Relaxed structures from a DFT study of interstitial F in amorphous In-Ga-Zn oxide (In:Ga:Zn = 2:3:1)

They can include metastable forms and reference structures, such as a clean host or a free molecule. Learned potentials proposed many of the starting structures, and made any amorphous part.

A periodic cell (FGa36In24O102Zn12, charge -1), relaxed in r2SCAN:
175
Lattice="12.9229 0 0 0 12.9229 0 0 0 12.9229" pbc="T T T"
O 3.565 2.283 0.12
Zn 12.585 3.493 0.117
O 7.455 8.422 0.073
Ga 2.879 4.02 0.198
O 1.199 4.643 0.454
O 8.706 2.673 0.649
Zn 5.888 4.63 0.587
O 1.635 7.803 0.595
Zn 1.192 11.322 0.678
Ga 9.506 4.328 0.76
O 8.108 5.576 0.794
Ga 12.171 8.783 1.013
Zn 10.48 11.539 0.953
O 6.345 1.137 1.11
O 4.471 8.316 1.133
O 5.713 10.926 1.08
O 11.714 2.113 1.23
Ga 2.846 9.073 1.212
O 10.468 9.572 1.19
O 3.817 12.639 1.216
O 1.149 0.254 1.27
Ga 7.088 12.244 1.304
Ga 2.741 1.148 1.415
O 3.976 4.856 1.449
O 8.887 12.737 1.623
In 6.347 9.034 1.764
Ga 7.389 2.436 1.882
In 0.981 6.165 1.857
O 12.066 7.173 1.921
O 0.132 10.179 1.886
Zn 4.313 6.665 2.001
Ga 12.561 0.749 2.112
O 6.305 3.853 2.275
O 2.613 2.553 2.603
O 9.875 4.411 2.607
O 8.07 9.959 2.582
O 2.882 10.244 2.642
O 11.401 12.325 2.648
Zn 7.743 5.948 2.708
O 12.8 4.437 2.783
O 6.218 7.15 2.782
Ga 9.615 9.054 2.788
Zn 11.341 3.069 2.853
In 4.526 11.532 2.937
O 2.539 6.844 3.097
O 6.564 12.27 3.165
In 4.26 3.704 3.251
O 9.27 7.256 3.32
In 11.072 6.08 3.42
In 9.599 0.244 3.528
O 0.28 1.697 3.595
O 8.01 1.915 3.57
Ga 12.4 10.588 3.645
Ga 1.123 3.372 3.667
O 5.628 9.827 3.909
O 10.692 9.923 4.076
Zn 2.333 9.388 4.224
O 4.298 0.275 4.293
Zn 7.423 10.659 4.296
O 10.593 1.934 4.401
In 6.346 0.912 4.498
O 2.507 4.291 4.5
O 4.744 5.702 4.495
O 7.574 5.173 4.627
In 5.48 7.883 4.617
O 0.474 9.215 4.569
In 8.997 3.427 4.69
O 5.479 2.914 4.782
O 12.644 6.101 4.781
Ga 2.93 6.182 4.783
O 12.816 11.979 4.867
O 8.442 12.332 5.063
O 10.199 5.027 5.216
O 3.525 8.158 5.309
Ga 5.977 4.584 5.429
In 12.497 1.245 5.481
O 0.133 3.418 5.606
In 8.594 6.813 5.588
O 8.332 9.09 5.556
F 10.565 7.483 5.661
O 2.727 10.697 5.808
In 0.247 7.648 6.011
In 3.672 0.992 6.071
Ga 11.86 4.861 6.081
Ga 1.222 11.654 6.096
In 10.366 9.554 6.171
O 1.569 0.582 6.38
O 2.1 6.145 6.424
O 6.511 7.533 6.406
O 6.14 0.681 6.579
O 8.067 3.175 6.641
In 1.782 4.062 6.777
O 3.462 2.853 6.872
Ga 3.297 9.239 6.883
Ga 8.492 12.158 6.894
O 5.578 4.969 7.147
O 6.999 10.976 7.101
O 11.985 8.805 7.224
Ga 7.396 9.115 7.284
O 10.064 11.297 7.302
O 11.759 1.099 7.419
O 10.912 3.778 7.43
O 12.645 5.91 7.42
O 1.671 8.534 7.523
O 8.672 6.015 7.609
O 0.27 11.224 7.636
Ga 7.134 1.847 7.65
Ga 5.417 11.819 7.749
Ga 9.159 4.242 7.769
O 4.573 10.121 7.933
O 3.813 12.873 7.914
O 8.591 0.735 8.017
Ga 5.702 6.615 7.986
O 4.042 7.528 8.122
O 9.091 8.993 8.126
O 0.905 2.768 8.348
Ga 2.313 6.777 8.296
Zn 1.955 1.085 8.371
Ga 12.149 12.52 8.399
Ga 11.989 2.737 8.513
In 4.423 3.702 8.542
Ga 0.192 9.536 8.489
O 2.588 4.893 8.704
O 6.653 8.054 8.898
O 6.252 2.73 8.969
Ga 9.855 10.587 9.13
Ga 12.397 6.067 9.218
O 6.016 12.739 9.232
In 8.852 7.259 9.362
O 9.001 3.755 9.543
O 0.676 0.097 9.553
Ga 9.641 0.883 9.599
O 5.395 5.417 9.649
O 11.521 9.813 9.626
O 10.758 12.324 9.584
O 3.345 2.093 9.658
O 1.009 7.018 9.707
In 4.804 8.972 9.701
Ga 4.319 0.49 9.84
O 12.392 4.347 9.878
O 10.925 6.886 9.912
O 1.425 9.829 9.906
O 8.255 11.154 9.912
O 11.092 2.004 10.02
In 1.608 3.601 10.245
In 7.096 4.109 10.369
Ga 1.532 11.569 10.5
O 3.276 12.078 10.638
Zn 10.594 3.957 10.698
Ga 7.172 12.607 10.714
O 8.029 5.988 10.84
O 3.575 7.683 10.849
O 8.372 1.112 10.885
Ga 11.117 8.5 10.859
O 9.298 8.707 10.943
Ga 4.361 6.034 11.103
O 5.641 10.197 11.1
O 3.153 4.664 11.41
In 1.586 8.321 11.421
O 5.382 0.383 11.516
In 12.406 0.685 11.46
In 7.723 9.926 11.595
O 0.647 2.416 11.695
O 0.421 11.804 11.903
O 6.11 3.359 12.037
O 12.421 8.512 12.113
O 5.637 6.19 12.429
Ga 7.434 6.728 12.394
In 4.384 11.414 12.378
O 7.642 11.864 12.415
O 10.875 4.404 12.516
O 10.797 12.866 12.513
Ga 5.328 1.81 12.622
O 2.604 10.193 12.657
Zn 9.228 0.97 12.756

A periodic cell (FGa36In24O102Zn12, charge -1), relaxed in HSE06:
175
Lattice="12.9229 0 0 0 12.9229 0 0 0 12.9229" pbc="T T T"
O 3.575 2.29 0.123
Zn 12.588 3.51 0.112
O 7.427 8.414 0.069
Ga 2.881 4.024 0.199
O 1.208 4.651 0.47
Zn 5.89 4.619 0.571
O 1.646 7.815 0.579
O 8.72 2.678 0.669
Zn 1.212 11.332 0.701
Ga 9.503 4.337 0.762
O 8.1 5.579 0.791
Ga 12.164 8.793 1.014
Zn 10.498 11.57 0.964
O 6.366 1.135 1.082
O 5.713 10.929 1.086
O 4.475 8.307 1.158
Ga 2.862 9.078 1.198
O 10.472 9.591 1.195
O 3.83 12.647 1.21
O 1.168 0.257 1.315
O 11.76 2.132 1.253
Ga 7.087 12.249 1.298
Ga 2.756 1.153 1.417
O 3.979 4.862 1.441
O 8.883 12.742 1.626
In 0.985 6.182 1.845
In 6.343 9.038 1.761
Ga 7.392 2.428 1.881
O 12.081 7.182 1.922
O 0.122 10.187 1.892
Zn 4.314 6.662 2.037
Ga 12.579 0.764 2.142
O 6.275 3.814 2.251
O 2.624 2.564 2.593
O 9.894 4.438 2.597
O 8.063 9.944 2.588
O 2.898 10.241 2.639
Zn 7.786 6.016 2.706
O 11.397 12.359 2.658
O 12.821 4.457 2.802
O 6.231 7.177 2.806
Ga 9.621 9.068 2.786
Zn 11.351 3.095 2.857
In 4.531 11.54 2.924
O 2.527 6.831 3.098
In 4.26 3.711 3.236
O 6.549 12.303 3.159
O 9.305 7.27 3.313
In 11.086 6.09 3.42
In 9.595 0.26 3.526
O 0.306 1.708 3.625
O 8.007 1.927 3.579
Ga 1.14 3.381 3.66
Ga 12.409 10.577 3.659
O 5.622 9.846 3.912
O 10.703 9.914 4.079
Zn 2.35 9.407 4.235
O 4.291 0.275 4.298
Zn 7.412 10.684 4.274
O 10.595 1.94 4.388
In 6.32 0.945 4.484
O 2.52 4.284 4.504
O 4.737 5.72 4.472
O 7.584 5.188 4.625
In 5.477 7.912 4.623
O 0.489 9.216 4.572
In 9.006 3.433 4.691
O 5.48 2.942 4.763
O 12.629 6.129 4.795
Ga 2.924 6.18 4.783
O 12.825 11.98 4.866
O 8.474 12.291 5.039
O 10.211 5.019 5.206
O 3.525 8.156 5.318
Ga 5.971 4.613 5.401
In 12.505 1.256 5.486
O 0.137 3.433 5.627
In 8.591 6.804 5.608
O 8.328 9.044 5.57
F 10.546 7.475 5.701
O 2.709 10.68 5.843
In 0.228 7.67 6.017
In 3.654 0.953 6.071
Ga 11.867 4.881 6.088
Ga 1.207 11.642 6.109
In 10.335 9.556 6.159
O 1.569 0.565 6.401
O 2.094 6.125 6.421
O 6.485 7.529 6.402
O 6.222 0.681 6.546
O 8.106 3.184 6.636
In 1.8 4.043 6.765
O 3.454 2.813 6.866
Ga 3.276 9.212 6.907
Ga 8.444 12.165 6.873
O 5.561 4.969 7.123
O 6.972 10.95 7.091
O 11.974 8.855 7.194
Ga 7.388 9.092 7.288
O 9.997 11.275 7.289
O 11.776 1.107 7.412
O 10.923 3.802 7.443
O 12.631 5.947 7.425
O 1.643 8.517 7.538
Ga 7.162 1.861 7.625
O 8.672 6.016 7.615
O 0.262 11.235 7.654
Ga 9.17 4.25 7.775
Ga 5.41 11.763 7.782
O 3.857 12.854 7.889
O 8.595 0.729 8.012
Ga 5.67 6.609 7.972
O 4.541 10.09 7.972
O 4.013 7.511 8.126
O 9.063 8.977 8.15
Ga 2.292 6.752 8.287
Zn 1.957 1.097 8.385
O 0.905 2.775 8.353
Ga 12.168 12.546 8.413
Ga 11.992 2.745 8.509
In 4.427 3.681 8.514
Ga 0.159 9.548 8.494
O 2.594 4.868 8.688
O 6.262 2.74 8.934
O 6.624 8.034 8.888
Ga 9.842 10.587 9.103
Ga 12.39 6.067 9.222
O 6.019 12.706 9.241
In 8.848 7.25 9.37
O 8.99 3.767 9.545
O 0.684 0.098 9.569
Ga 9.647 0.867 9.587
O 3.361 2.071 9.636
O 5.373 5.395 9.632
O 11.486 9.791 9.624
O 10.758 12.313 9.554
O 1.018 6.982 9.723
In 4.809 8.944 9.719
Ga 4.331 0.472 9.833
O 12.392 4.349 9.873
O 10.92 6.884 9.915
O 1.377 9.823 9.929
O 8.264 11.135 9.93
O 11.094 1.994 10.002
In 1.605 3.611 10.232
In 7.08 4.115 10.348
Ga 1.538 11.561 10.517
O 3.286 12.059 10.622
Zn 10.594 3.948 10.69
Ga 7.184 12.588 10.713
O 8 5.988 10.827
O 8.386 1.083 10.88
O 3.572 7.673 10.853
Ga 11.094 8.492 10.871
O 9.276 8.661 10.979
Ga 4.35 6.017 11.089
O 5.642 10.175 11.105
O 3.134 4.657 11.406
In 1.573 8.3 11.412
O 5.377 0.378 11.51
In 12.426 0.7 11.47
In 7.722 9.913 11.6
O 0.645 2.433 11.678
O 0.452 11.842 11.925
O 6.122 3.349 12.016
O 12.408 8.509 12.116
O 5.631 6.174 12.406
Ga 7.421 6.724 12.385
In 4.398 11.414 12.371
O 7.632 11.843 12.414
O 10.863 4.395 12.511
O 10.817 12.895 12.511
Ga 5.333 1.808 12.609
Zn 9.229 0.976 12.75
O 2.624 10.212 12.665
